Relaxed structures: P63mc AlN(10-10) on Fm-3m SrSe(100)

6 cells of AlN(10-10) on 5 of SrSe(100), with [1-210] along [001]; the film is strained by +4.8% and +0.8% in the plane and −1.2% along its normal. The learned potential PET-MAD placed the film on the substrate, for up to three pairs of terminations. DFT then relaxed up to 6 Å on each side of the interface, with the rest of the substrate held and the rest of the film rigid, and the same atoms of each slab alone.

The interface (84 Al, 84 N, 30 Se and 30 Sr atoms), relaxed in r2SCAN+rVV10:
228
Lattice="4.4203 4.4203 0 -13.2608 8.8405 0 0 0 48" pbc="T T F"
Se 0.001 0.004 6.508
Se -4.42 4.425 6.508
Se 0.001 4.425 6.508
Se -8.84 8.845 6.508
Se -4.42 8.845 6.508
Sr -2.209 2.214 6.589
Sr 2.212 2.214 6.589
Sr -6.629 6.634 6.589
Sr -2.209 6.634 6.589
Sr -6.629 11.054 6.589
Sr 0.005 0.005 9.627
Sr -4.415 4.425 9.627
Sr 0.005 4.425 9.627
Sr -8.836 8.845 9.627
Sr -4.415 8.845 9.627
Se -2.21 2.214 9.652
Se 2.211 2.214 9.652
Se -6.63 6.634 9.652
Se -2.21 6.634 9.652
Se -6.63 11.054 9.652
Se 0 0 12.763
Sr -2.21 2.21 12.763
Sr 2.21 2.21 12.763
Se -4.42 4.42 12.763
Se 0 4.42 12.763
Sr -6.63 6.63 12.763
Sr -2.21 6.63 12.763
Se -8.841 8.84 12.763
Se -4.42 8.841 12.763
Sr -6.63 11.051 12.763
Sr 0 0 15.889
Se -2.21 2.21 15.889
Se 2.21 2.21 15.889
Sr -4.42 4.42 15.889
Sr 0 4.42 15.889
Se -6.63 6.63 15.889
Se -2.21 6.63 15.889
Sr -8.841 8.84 15.889
Sr -4.42 8.841 15.889
Se -6.63 11.051 15.889
Sr -2.248 2.242 19.006
Sr 2.207 2.207 18.971
Se 0.035 4.379 18.99
Se 4.41 4.424 18.987
Se -4.493 4.484 19.012
Sr -2.158 6.57 19.014
Se -8.867 8.862 18.957
Sr -6.595 11.01 18.972
Sr -6.689 6.68 19.057
Se -4.353 8.765 19.102
Se -6.569 10.984 21.908
Se -2.338 2.329 21.985
Sr 4.399 4.433 21.966
Sr -4.532 4.519 22.088
Se -2.03 6.435 22.179
Sr -8.909 8.9 22.162
Sr 0.089 4.32 22.274
Sr -4.271 8.677 22.282
Se -11.03 11.016 22.282
Se -6.784 6.767 22.387
Al 1.904 2.458 24.814
N 0.599 3.76 24.81
Al -1.857 6.218 24.817
N -8.913 8.852 24.8
N -5.203 5.14 24.875
Al -7.611 7.55 24.856
N -3.152 7.509 24.88
N -1.533 1.468 25.02
N -6.766 11.12 25.079
Al -3.957 3.894 25.182
Al -5.524 9.879 25.19
Al -0.299 0.234 25.275
Al -0.927 3.107 25.633
N -2.298 4.527 25.638
Al -6.837 4.577 25.639
Al 1.251 5.284 25.638
N -0.168 6.655 25.641
Al -4.64 6.775 25.639
Al -10.488 8.274 25.65
N -8.217 5.963 25.662
N -6.027 8.154 25.667
N -11.865 9.672 25.666
Al -8.338 10.424 25.655
N -9.735 11.802 25.673
Al 0.884 1.316 27.503
N -0.501 2.675 27.489
Al 3.041 3.473 27.505
N 1.682 4.858 27.492
Al -2.802 4.99 27.487
N -4.193 6.337 27.481
Al -8.702 6.465 27.501
Al -0.632 7.16 27.488
N -10.066 7.834 27.504
Al -6.528 8.638 27.502
N -1.98 8.55 27.481
N -7.897 10.002 27.507
Al -2.067 2.004 28.33
N -3.46 3.397 28.309
N -1.248 5.605 28.349
Al -5.747 5.684 28.344
N -7.129 7.065 28.347
Al -3.55 7.907 28.332
N -4.938 9.296 28.324
Al -7.223 11.58 28.322
N -8.623 12.98 28.311
Al 0.133 4.224 28.352
Al -9.441 9.377 28.364
N -10.822 10.758 28.36
Al -0.239 0.176 30.128
N -1.619 1.556 30.132
Al 1.971 2.386 30.128
N 0.591 3.766 30.132
Al -3.923 3.859 30.128
N -5.303 5.24 30.132
Al -1.713 6.07 30.128
N -3.093 7.45 30.132
Al -7.606 7.543 30.128
N -8.987 8.923 30.132
Al -5.396 9.753 30.128
N -6.777 11.133 30.132
Al -0.976 3.123 31.005
N -2.356 4.503 31.001
Al -6.87 4.596 31.005
Al 1.234 5.333 31.005
N -8.249 5.976 31.001
N -0.146 6.713 31.001
Al -4.66 6.806 31.005
N -6.039 8.187 31.001
Al -10.553 8.279 31.005
N -11.933 9.66 31.001
Al -8.343 10.49 31.005
N -9.723 11.87 31.001
Al 0.866 1.281 32.782
N -0.515 2.661 32.786
Al 3.076 3.491 32.782
N 1.696 4.871 32.786
Al -2.818 4.965 32.782
N -4.198 6.345 32.786
Al -8.711 6.438 32.782
Al -0.608 7.175 32.782
N -10.092 7.818 32.786
Al -6.501 8.648 32.782
N -1.988 8.555 32.786
N -7.882 10.028 32.786
Al -2.081 2.017 33.66
N -3.461 3.398 33.655
Al 0.129 4.228 33.66
N -1.251 5.608 33.655
Al -5.765 5.701 33.66
N -7.144 7.081 33.655
Al -3.555 7.911 33.66
N -4.934 9.292 33.655
Al -9.448 9.384 33.66
N -10.828 10.765 33.655
Al -7.238 11.595 33.66
N -8.618 12.975 33.655
Al -0.239 0.176 35.436
N -1.619 1.556 35.441
Al 1.971 2.386 35.436
N 0.591 3.766 35.441
Al -3.923 3.859 35.436
N -5.303 5.24 35.441
Al -1.713 6.07 35.436
N -3.093 7.45 35.441
Al -7.606 7.543 35.436
N -8.987 8.923 35.441
Al -5.396 9.753 35.436
N -6.777 11.133 35.441
Al -0.976 3.123 36.314
N -2.356 4.503 36.31
Al -6.87 4.596 36.314
Al 1.234 5.333 36.314
N -8.249 5.976 36.31
N -0.146 6.713 36.31
Al -4.66 6.806 36.314
N -6.039 8.187 36.31
Al -10.553 8.279 36.314
N -11.933 9.66 36.31
Al -8.343 10.49 36.314
N -9.723 11.87 36.31
Al 0.878 1.268 38.099
N -0.509 2.654 38.105
Al 3.088 3.478 38.099
N 1.702 4.864 38.105
Al -2.805 4.951 38.099
N -4.192 6.337 38.105
Al -8.699 6.425 38.099
Al -0.595 7.161 38.099
N -10.086 7.811 38.105
N -1.982 8.547 38.105
Al -6.489 8.635 38.099
N -7.876 10.021 38.105
Al -2.091 2.027 38.924
N -3.457 3.392 38.947
Al 0.119 4.237 38.924
N -1.247 5.603 38.947
Al -5.775 5.71 38.924
N -7.14 7.076 38.947
Al -3.565 7.92 38.924
N -4.93 9.286 38.947
Al -9.458 9.394 38.924
N -10.824 10.76 38.947
Al -7.248 11.604 38.924
N -8.614 12.97 38.947
Al -0.207 0.141 40.818
N -1.593 1.529 40.786
Al 2.003 2.351 40.818
N 0.617 3.739 40.786
Al -3.89 3.825 40.818
N -5.277 5.213 40.786
Al -1.68 6.035 40.818
N -3.067 7.423 40.786
Al -7.574 7.508 40.818
N -8.96 8.896 40.786
Al -5.364 9.719 40.818
N -6.75 11.106 40.786
Al -1.068 3.214 41.358
Al -6.962 4.687 41.358
Al 1.142 5.424 41.358
Al -4.752 6.897 41.358
Al -10.645 8.371 41.358
Al -8.435 10.581 41.358
N -2.317 4.46 41.52
N -8.211 5.933 41.52
N -0.107 6.67 41.52
N -6.001 8.143 41.52
N -11.894 9.617 41.52
N -9.684 11.827 41.52

The strained slab of P63mc AlN(10-10) alone (84 Al and 84 N atoms), relaxed in r2SCAN+rVV10:
168
Lattice="4.4203 4.4203 0 -13.2608 8.8405 0 0 0 30.24" pbc="T T F"
N -1.575 1.507 6.813
N 0.635 3.717 6.813
N -5.259 5.191 6.813
N -3.049 7.401 6.813
N -8.942 8.874 6.813
N -6.732 11.084 6.813
Al -0.328 0.26 6.979
Al 1.882 2.47 6.979
Al -4.012 3.944 6.979
Al -1.802 6.154 6.979
Al -7.695 7.627 6.979
Al -5.485 9.838 6.979
Al -0.939 3.081 7.514
Al -6.832 4.554 7.514
Al 1.272 5.291 7.514
Al -4.622 6.764 7.514
Al -10.516 8.238 7.514
Al -8.306 10.448 7.514
N -2.327 4.469 7.557
N -8.22 5.942 7.557
N -0.117 6.679 7.557
N -6.01 8.152 7.557
N -11.904 9.626 7.557
N -9.694 11.836 7.557
Al 0.859 1.283 9.405
N -0.508 2.651 9.389
Al 3.069 3.493 9.405
N 1.702 4.861 9.389
Al -2.824 4.967 9.405
N -4.192 6.334 9.389
Al -8.718 6.44 9.405
Al -0.614 7.177 9.405
N -10.086 7.808 9.389
N -1.982 8.545 9.389
Al -6.508 8.65 9.405
N -7.876 10.018 9.389
Al -2.066 1.999 10.235
N -3.455 3.387 10.235
Al 0.144 4.209 10.235
N -1.245 5.597 10.235
Al -5.75 5.682 10.235
N -7.138 7.071 10.235
Al -3.54 7.892 10.235
N -4.928 9.281 10.235
Al -9.433 9.366 10.235
N -10.822 10.754 10.235
Al -7.223 11.576 10.235
N -8.612 12.964 10.235
Al -0.236 0.169 12.026
N -1.616 1.549 12.03
Al 1.974 2.379 12.026
N 0.594 3.759 12.03
Al -3.92 3.852 12.026
N -5.3 5.232 12.03
Al -1.709 6.063 12.026
N -3.09 7.443 12.03
Al -7.603 7.536 12.026
N -8.983 8.916 12.03
Al -5.393 9.746 12.026
N -6.773 11.126 12.03
Al -0.973 3.115 12.904
N -2.352 4.496 12.899
Al -6.867 4.589 12.904
Al 1.237 5.325 12.904
N -8.246 5.969 12.899
N -0.142 6.706 12.899
Al -4.656 6.799 12.904
N -6.036 8.18 12.899
Al -10.55 8.272 12.904
N -11.93 9.653 12.899
Al -8.34 10.482 12.904
N -9.72 11.863 12.899
Al 0.869 1.274 14.681
N -0.511 2.654 14.685
Al 3.079 3.484 14.681
N 1.699 4.864 14.685
Al -2.814 4.957 14.681
N -4.195 6.338 14.685
Al -8.708 6.431 14.681
Al -0.604 7.168 14.681
N -10.088 7.811 14.685
N -1.985 8.548 14.685
Al -6.498 8.641 14.681
N -7.878 10.021 14.685
Al -2.078 2.01 15.558
N -3.458 3.391 15.554
Al 0.132 4.22 15.558
N -1.247 5.601 15.554
Al -5.762 5.694 15.558
N -7.141 7.074 15.554
Al -3.551 7.904 15.558
N -4.931 9.284 15.554
Al -9.445 9.377 15.558
N -10.825 10.758 15.554
Al -7.235 11.588 15.558
N -8.614 12.968 15.554
Al -0.236 0.169 17.335
N -1.616 1.549 17.339
Al 1.974 2.379 17.335
N 0.594 3.759 17.339
Al -3.92 3.852 17.335
N -5.3 5.232 17.339
Al -1.709 6.063 17.335
N -3.09 7.443 17.339
Al -7.603 7.536 17.335
N -8.983 8.916 17.339
Al -5.393 9.746 17.335
N -6.773 11.126 17.339
Al -0.973 3.115 18.213
N -2.352 4.496 18.208
Al -6.867 4.589 18.213
Al 1.237 5.325 18.213
N -8.246 5.969 18.208
N -0.142 6.706 18.208
Al -4.656 6.799 18.213
N -6.036 8.18 18.208
Al -10.55 8.272 18.213
N -11.93 9.653 18.208
Al -8.34 10.482 18.213
N -9.72 11.863 18.208
Al 0.881 1.261 19.997
N -0.505 2.647 20.003
Al 3.091 3.471 19.997
Al -2.802 4.944 19.997
N 1.705 4.857 20.003
N -4.189 6.33 20.003
Al -8.696 6.417 19.997
Al -0.592 7.154 19.997
N -10.082 7.804 20.003
N -1.979 8.54 20.003
Al -6.486 8.628 19.997
N -7.872 10.014 20.003
Al -2.088 2.02 20.823
N -3.453 3.385 20.846
Al 0.122 4.23 20.823
N -1.243 5.595 20.846
Al -5.772 5.703 20.823
N -7.137 7.069 20.846
Al -3.561 7.913 20.823
N -4.927 9.279 20.846
Al -9.455 9.387 20.823
N -10.82 10.752 20.846
Al -7.245 11.597 20.823
N -8.61 12.963 20.846
N -1.59 1.522 22.685
Al 2.007 2.344 22.716
N 0.62 3.732 22.685
Al -3.887 3.818 22.716
Al 4.217 4.554 22.716
N -5.274 5.205 22.685
Al -1.677 6.028 22.716
N -3.063 7.416 22.685
Al -7.571 7.501 22.716
N -8.957 8.889 22.685
Al -5.361 9.711 22.716
N -6.747 11.099 22.685
Al -1.065 3.207 23.257
Al -6.959 4.68 23.257
Al 1.145 5.417 23.257
Al -4.748 6.89 23.257
Al -10.642 8.364 23.257
Al -8.432 10.574 23.257
N -2.314 4.453 23.419
N -8.207 5.926 23.419
N -0.104 6.663 23.419
N -5.997 8.136 23.419
N -11.891 9.61 23.419
N -9.681 11.82 23.419
